Relaxed surfaces of CuV12O30 (C2/m)

Miller indices refer to the conventional cell with roughly a = 11.6 Å, b = 10.8 Å, c = 9.2 Å, beta = 111.0°. A slab's termination, or an adsorbate's site, needn't be the most stable one. Unless it was free, the lattice is the bulk crystal's, which may come from another functional.

A (001) slab (2 Cu, 60 O and 24 V atoms, net moment 1.9 μB), relaxed in r2SCAN:
86
Lattice="7.9137 0 0 -0.5436 7.895 0 0 0 29.874" pbc="T T F"
O 1.582 0.972 7.265
O 4.063 3.594 7.298
O 1.371 6.108 7.283
O 6.509 6.25 7.265
O 1.283 3.737 7.395
O 3.73 6.359 7.395
O 4.341 0.846 7.604
O 6.734 1.101 7.614
O 6.825 3.506 7.604
V 2.822 4.753 7.8
V -0.148 5.133 7.836
V 2.239 7.69 7.836
V 0.375 2.149 7.933
V 5.251 7.373 7.933
V 5.285 2.453 7.999
O 2.793 4.78 9.4
O -0.022 5.353 9.413
O 2.028 7.549 9.413
O 0.581 2.099 9.476
O 5.136 2.593 9.54
O 5.315 7.171 9.476
Cu 1.592 5.902 10.631
O 6.48 1.338 11.732
O 3.139 1.87 11.767
O 1.108 4.265 11.829
O 5.72 4.635 11.767
O 3.192 6.497 11.829
O 0.359 7.052 11.818
V 6.326 1.482 13.274
V 3.334 1.787 13.311
V 5.816 4.447 13.311
V 0.892 4.146 13.414
V 3.296 6.721 13.414
V 0.341 7.07 13.418
O 4.776 0.444 13.582
O 7.255 3.1 13.582
O 4.856 2.855 13.68
O 2.385 0.223 13.829
O 7.311 5.5 13.829
O 7.552 0.337 13.945
O 1.772 5.733 13.864
O 2.085 2.952 13.969
O 4.568 5.613 13.969
O 6.205 1.595 15.929
O 0.732 4.215 15.905
O 3.216 6.875 15.905
O 3.458 1.709 16.045
O 3.528 4.094 16.01
O 5.903 4.327 16.045
O 0.445 6.972 16.194
O 1.068 1.488 16.292
O 5.959 6.727 16.292
V 4.96 2.758 16.456
V 2.005 3.107 16.46
V 4.409 5.682 16.46
V 2.51 0.145 16.563
V 7.432 0.45 16.6
V 7.398 5.381 16.563
O 2.109 3.33 18.045
O 4.192 5.563 18.045
O 2.705 0.062 18.107
O 7.277 0.594 18.142
O 4.941 2.775 18.056
O 7.494 5.192 18.107
Cu 3.709 3.926 19.243
O 0.164 7.234 20.334
O -0.015 2.656 20.398
O 4.719 7.728 20.398
O 3.272 2.278 20.461
O 5.322 4.474 20.461
O 2.507 5.047 20.474
V 0.049 2.454 21.941
V 0.015 7.374 21.875
V 4.925 7.678 21.941
V 3.061 2.137 22.038
V 5.448 4.695 22.038
V 2.478 5.074 22.074
O 7.024 0.831 22.26
O 1.503 1.087 22.27
O 6.389 6.321 22.27
O 1.57 3.469 22.479
O 4.017 6.09 22.479
O 4.262 0.96 22.609
O 6.705 3.577 22.609
O 3.93 3.719 22.591
O 1.237 6.233 22.576
